Relaxed structures: I4/m Ti4O5(001) on Fm-3m TaN(100)

2 cells of Ti4O5(001) on 9 of TaN(100), with [1-10] along [011]; the film is strained by −0.1% and −0.1% in the plane and +0.6% along its normal. The learned potential PET-MAD placed the film on the substrate, for up to three pairs of terminations. DFT then relaxed up to 6 Å on each side of the interface, with the rest of the substrate held and the rest of the film rigid, and the same atoms of each slab alone.

The interface (54 N, 60 O, 54 Ta and 48 Ti atoms), relaxed in r2SCAN+rVV10:
216
Lattice="9.3095 0 0 0 9.3095 0 0 0 38.4" pbc="T T F"
N 2.826 3.003 7.081
N 5.929 3.003 7.081
N 9.032 3.003 7.081
N 2.826 6.106 7.081
N 5.929 6.106 7.081
N 9.032 6.106 7.081
N 2.826 9.209 7.081
N 5.929 9.209 7.081
N 9.032 9.209 7.081
Ta 1.272 1.448 7.442
Ta 4.376 1.448 7.442
Ta 7.479 1.448 7.442
Ta 1.272 4.551 7.442
Ta 4.376 4.551 7.442
Ta 7.479 4.551 7.442
Ta 1.272 7.654 7.442
Ta 4.376 7.654 7.442
Ta 7.479 7.654 7.442
Ta 2.865 3.025 9.367
Ta 5.969 3.025 9.367
Ta 9.072 3.025 9.367
Ta 2.865 6.128 9.367
Ta 5.969 6.128 9.367
Ta 9.072 6.128 9.367
Ta 2.865 9.231 9.367
Ta 5.969 9.231 9.367
Ta 9.072 9.231 9.367
N 1.314 1.476 9.619
N 4.418 1.476 9.619
N 7.521 1.476 9.619
N 1.314 4.58 9.619
N 4.418 4.58 9.619
N 7.521 4.58 9.619
N 1.314 7.683 9.619
N 4.418 7.683 9.619
N 7.521 7.683 9.619
N 2.802 3.011 11.622
N 5.905 3.011 11.622
N 9.009 3.011 11.622
N 2.802 6.114 11.622
N 5.905 6.114 11.622
N 9.009 6.114 11.622
N 2.802 9.217 11.622
N 5.905 9.217 11.622
N 9.009 9.217 11.622
Ta 1.259 1.462 11.834
Ta 4.362 1.462 11.834
Ta 7.465 1.462 11.834
Ta 1.259 4.565 11.834
Ta 4.362 4.565 11.834
Ta 7.465 4.565 11.834
Ta 1.259 7.668 11.834
Ta 4.362 7.668 11.834
Ta 7.465 7.668 11.834
Ta 3.09 0.167 13.801
Ta 6.219 0.154 13.8
Ta 9.303 0.165 13.816
Ta 0.001 3.243 13.8
Ta 3.083 3.233 13.806
Ta 6.237 3.234 13.796
Ta -0.001 6.374 13.789
Ta 3.069 6.39 13.789
Ta 6.228 6.37 13.794
N 4.638 4.806 13.961
N 4.646 1.69 14.15
N 1.531 4.803 14.116
N 7.761 4.806 14.132
N 4.638 7.918 14.111
N 1.529 1.688 14.179
N 7.761 1.692 14.176
N 1.528 7.922 14.151
N 7.75 7.917 14.153
N 3.057 3.159 16.046
N 6.201 3.271 16.036
N 3.048 6.271 16.037
N 6.084 6.336 16.033
N 3.027 0.088 16.127
N 6.168 0.141 16.117
N 9.275 3.211 16.131
Ta 4.551 4.673 16.074
N 9.226 6.356 16.079
N 9.266 0.114 16.161
Ta 1.449 4.766 16.314
Ta 7.756 4.807 16.328
Ta 4.587 7.911 16.321
Ta 4.65 1.626 16.35
Ta 1.527 1.657 16.402
Ta 7.703 1.705 16.415
Ta 1.487 7.808 16.37
Ta 7.647 7.894 16.378
N 4.635 4.821 18.12
Ta 6.022 3.137 18.233
Ta 2.957 3.387 18.24
Ta 6.333 6.205 18.223
Ta 3.22 6.485 18.24
Ta 0.113 6.271 18.29
Ta 0.035 0.151 18.373
Ta 3.058 0.334 18.355
Ta 9.06 3.149 18.385
Ta 6.249 9.205 18.402
N 1.562 4.845 18.595
N 1.595 7.913 18.638
N 4.69 7.858 18.609
N 4.541 1.756 18.712
N 7.685 4.698 18.703
N 7.897 7.778 18.682
N 7.617 1.54 18.759
N 1.454 1.835 18.783
O 0.112 0.144 20.65
Ti 4.077 2.786 20.624
Ti 6.705 4.196 20.631
Ti 1.933 8.434 20.624
Ti 5.406 6.82 20.657
O 6.41 8.672 20.679
Ti 1.081 1.974 20.84
Ti 2.834 5.485 20.772
Ti 8.306 7.721 20.849
Ti 7.591 1.107 20.899
O 8.554 3.017 20.853
O 4.724 4.828 20.95
O 0.977 6.606 20.949
O 2.918 1.025 20.972
O 5.932 2.237 21.091
O 2.132 3.643 21.066
O 7.329 6.013 21.105
O 3.592 7.452 21.137
O 1.893 8.472 22.847
Ti 6.675 8.736 22.754
O 1.128 1.967 22.915
Ti 8.66 3.026 22.936
O 6.694 3.867 22.927
Ti 0.918 6.651 22.935
O 5.723 6.851 22.93
O 4.817 0.22 22.983
Ti 2.953 0.949 23.033
O 7.6 1.238 22.996
Ti 5.624 2.059 23.033
O 3.764 2.897 22.993
Ti 1.865 3.975 22.996
O 0.031 4.885 23.005
O 2.795 5.838 23.01
O 8.41 7.635 22.978
Ti 7.438 5.741 23.117
Ti 3.87 7.764 23.064
O 6.638 8.479 24.93
Ti 1.978 8.7 24.93
O 0.13 0.212 25.02
Ti 0.949 2.006 24.964
O 5.802 2.099 25.036
Ti 3.968 3.04 25.042
O 1.972 3.828 24.99
Ti 6.595 4.102 24.963
O 4.738 4.869 25.012
Ti 5.652 6.637 24.998
O 1.111 6.757 25.007
Ti 7.593 1.003 25.146
O 2.919 1.234 25.115
O 8.414 2.975 25.066
Ti 2.884 5.664 25.117
O 3.772 7.593 25.098
Ti 8.586 7.741 25.065
O 7.614 5.886 25.159
Ti 5.706 1.997 27.044
O 6.576 3.888 27.028
Ti 2.018 4.088 26.987
Ti 1.051 6.651 27.044
O 1.921 8.543 27.028
Ti 6.673 8.742 26.987
O 4.8 0.241 27.086
O 1.113 2.178 27.07
O 3.815 2.955 27.148
Ti 8.535 3.149 27.149
O 0.146 4.896 27.086
O 5.768 6.832 27.07
O 8.47 7.61 27.148
Ti 3.88 7.804 27.149
Ti 2.926 1.022 27.197
O 7.654 1.246 27.207
Ti 7.581 5.676 27.197
O 2.999 5.901 27.207
O 1.976 3.909 29.062
Ti 6.734 4.113 29.128
O 6.631 8.563 29.062
Ti 2.079 8.768 29.128
O 0.208 0.254 29.182
O 3.135 1.235 29.177
Ti 1.149 2.015 29.221
O 5.829 2.178 29.154
O 8.553 2.982 29.185
O 4.862 4.909 29.182
O 7.789 5.89 29.177
Ti 5.803 6.67 29.221
O 1.174 6.832 29.154
O 3.898 7.636 29.185
Ti 7.643 1.029 29.296
Ti 3.925 3.162 29.278
Ti 2.988 5.684 29.296
Ti 8.58 7.817 29.278
Ti 2.918 1.131 31.103
Ti 5.757 2.098 31.094
Ti 8.722 3.011 31.103
Ti 2.221 4.073 31.085
Ti 7.573 5.785 31.103
Ti 1.102 6.752 31.094
Ti 4.068 7.666 31.103
Ti 6.876 8.728 31.085
O 1.22 2.191 31.335
O 6.84 3.888 31.256
O 5.875 6.846 31.335
O 2.186 8.543 31.256
O 4.879 0.254 31.357
O 7.648 1.316 31.39
O 3.937 2.927 31.371
O 0.225 4.909 31.357
O 2.993 5.97 31.39
O 8.592 7.582 31.371

The slab of Fm-3m TaN(100) alone (54 N and 54 Ta atoms), relaxed in r2SCAN+rVV10:
108
Lattice="9.3095 0 0 0 9.3095 0 0 0 25.6" pbc="T T F"
N 2.826 3.003 7.037
N 5.929 3.003 7.037
N 9.032 3.003 7.037
N 2.826 6.106 7.037
N 5.929 6.106 7.037
N 9.032 6.106 7.037
N 2.826 9.209 7.037
N 5.929 9.209 7.037
N 9.032 9.209 7.037
Ta 1.272 1.448 7.398
Ta 4.376 1.448 7.398
Ta 7.479 1.448 7.398
Ta 1.272 4.551 7.398
Ta 4.376 4.551 7.398
Ta 7.479 4.551 7.398
Ta 1.272 7.654 7.398
Ta 4.376 7.654 7.398
Ta 7.479 7.654 7.398
Ta 2.865 3.025 9.323
Ta 5.969 3.025 9.323
Ta 9.072 3.025 9.323
Ta 2.865 6.128 9.323
Ta 5.969 6.128 9.323
Ta 9.072 6.128 9.323
Ta 2.865 9.231 9.323
Ta 5.969 9.231 9.323
Ta 9.072 9.231 9.323
N 1.314 1.476 9.574
N 4.418 1.476 9.574
N 7.521 1.476 9.574
N 1.314 4.58 9.574
N 4.418 4.58 9.574
N 7.521 4.58 9.574
N 1.314 7.683 9.574
N 4.418 7.683 9.574
N 7.521 7.683 9.574
N 2.802 3.011 11.578
N 5.905 3.011 11.578
N 9.009 3.011 11.578
N 2.802 6.114 11.578
N 5.905 6.114 11.578
N 9.009 6.114 11.578
N 2.802 9.217 11.578
N 5.905 9.217 11.578
N 9.009 9.217 11.578
Ta 1.259 1.462 11.789
Ta 4.362 1.462 11.789
Ta 7.465 1.462 11.789
Ta 1.259 4.565 11.789
Ta 4.362 4.565 11.789
Ta 7.465 4.565 11.789
Ta 1.259 7.668 11.789
Ta 4.362 7.668 11.789
Ta 7.465 7.668 11.789
Ta 0.043 0.105 13.739
Ta 3.148 0.104 13.739
Ta 6.247 0.101 13.739
Ta 0.041 3.204 13.739
Ta 3.146 3.208 13.739
Ta 6.251 3.207 13.739
Ta 0.045 6.311 13.739
Ta 3.144 6.307 13.739
Ta 6.249 6.311 13.739
N 1.581 1.648 14.082
N 7.783 1.645 14.083
N 4.684 1.65 14.082
N 1.576 4.748 14.083
N 4.684 4.751 14.082
N 7.787 4.754 14.082
N 1.58 7.857 14.082
N 4.679 7.852 14.083
N 7.787 7.854 14.082
N 3.067 0.053 16.058
N 6.167 0.052 16.058
N 9.272 0.053 16.058
N 3.066 3.156 16.058
N 6.17 3.156 16.058
N 9.27 3.156 16.058
N 3.064 6.258 16.058
N 6.169 6.259 16.058
N 9.273 6.259 16.058
Ta 1.515 1.605 16.286
Ta 4.619 1.605 16.286
Ta 7.721 1.603 16.286
Ta 1.515 4.707 16.286
Ta 4.618 4.708 16.286
Ta 7.722 4.709 16.286
Ta 1.515 7.812 16.286
Ta 4.618 7.809 16.286
Ta 7.721 7.811 16.286
Ta 0.027 0.077 18.211
Ta 3.13 0.078 18.211
Ta 6.234 0.077 18.211
Ta 0.027 3.18 18.211
Ta 3.13 3.181 18.211
Ta 6.233 3.181 18.211
Ta 0.027 6.283 18.211
Ta 3.131 6.284 18.211
Ta 6.233 6.284 18.211
N 1.572 1.626 18.606
N 4.675 1.626 18.605
N 7.778 1.627 18.606
N 1.572 4.73 18.606
N 4.676 4.73 18.606
N 7.778 4.729 18.605
N 1.572 7.832 18.605
N 4.675 7.833 18.606
N 7.779 7.832 18.606

The strained slab of I4/m Ti4O5(001) alone (60 O and 48 Ti atoms), relaxed in r2SCAN+rVV10:
108
Lattice="9.3095 0 0 0 9.3095 0 0 0 24" pbc="T T F"
O 0.1 0.007 6.635
O 4.754 4.661 6.635
O 2.848 1.033 6.745
O 5.794 1.954 6.7
O 1.975 3.594 6.659
O 7.503 5.688 6.745
O 1.139 6.609 6.701
O 6.63 8.248 6.658
O 8.38 2.701 6.777
O 3.726 7.355 6.776
Ti 7.478 0.765 6.936
Ti 3.923 2.779 6.947
Ti 2.822 5.421 6.936
Ti 8.576 7.435 6.947
Ti 0.941 1.897 6.96
Ti 6.669 3.848 6.956
Ti 5.596 6.55 6.96
Ti 2.015 8.502 6.956
Ti 5.586 1.789 8.748
Ti 1.928 3.843 8.724
Ti 0.932 6.443 8.748
Ti 6.584 8.498 8.723
Ti 2.91 0.807 8.847
Ti 8.514 2.894 8.83
Ti 7.564 5.462 8.848
Ti 3.858 7.55 8.83
O 4.758 0.009 8.897
O 7.539 1.031 8.931
O 1.072 1.9 8.917
O 3.734 2.761 8.932
O 6.528 3.663 8.91
O 0.103 4.663 8.897
O 2.885 5.685 8.931
O 5.726 6.556 8.916
O 8.39 7.415 8.932
O 1.872 8.318 8.91
O 5.758 1.934 10.895
O 1.961 3.648 10.856
Ti 6.573 3.884 10.927
O 1.103 6.588 10.895
O 6.616 8.303 10.856
Ti 1.919 8.538 10.927
O 0.066 0.036 10.956
O 2.908 1.041 10.997
Ti 0.961 1.81 10.962
O 8.403 2.759 10.974
Ti 3.925 2.883 11.021
O 4.72 4.691 10.956
O 7.563 5.696 10.997
Ti 5.616 6.464 10.962
O 3.748 7.413 10.974
Ti 8.58 7.537 11.021
Ti 7.513 0.826 11.087
Ti 2.858 5.481 11.087
O 6.557 3.693 12.946
Ti 1.999 3.893 12.906
O 1.902 8.348 12.946
Ti 6.654 8.547 12.906
O 4.782 0.046 13.005
Ti 5.687 1.802 12.962
O 1.094 1.983 12.989
O 0.127 4.701 13.005
Ti 1.032 6.457 12.962
O 5.749 6.637 12.989
Ti 2.908 0.827 13.116
O 7.635 1.051 13.126
O 3.796 2.76 13.066
Ti 8.516 2.954 13.067
Ti 7.562 5.482 13.116
O 2.98 5.706 13.126
O 8.451 7.415 13.066
Ti 3.861 7.609 13.067
O 1.957 3.714 14.981
Ti 6.715 3.918 15.046
O 6.612 8.369 14.981
Ti 2.06 8.573 15.046
O 0.189 0.059 15.101
O 3.116 1.04 15.096
Ti 1.13 1.82 15.14
O 5.81 1.983 15.072
O 8.534 2.787 15.104
O 4.843 4.714 15.101
O 7.771 5.695 15.096
Ti 5.784 6.475 15.14
O 1.155 6.638 15.072
O 3.879 7.441 15.104
Ti 7.624 0.834 15.215
Ti 3.906 2.967 15.197
Ti 2.97 5.489 15.215
Ti 8.561 7.622 15.197
Ti 2.899 0.936 17.022
Ti 5.738 1.903 17.013
Ti 8.703 2.816 17.022
Ti 2.202 3.878 17.004
Ti 7.554 5.59 17.022
Ti 1.083 6.558 17.013
Ti 4.049 7.471 17.022
Ti 6.857 8.533 17.004
O 6.821 3.693 17.175
O 2.167 8.348 17.175
O 4.86 0.059 17.275
O 7.629 1.121 17.308
O 1.201 1.996 17.254
O 3.919 2.733 17.29
O 0.206 4.714 17.275
O 2.974 5.776 17.308
O 5.856 6.651 17.254
O 8.573 7.387 17.29
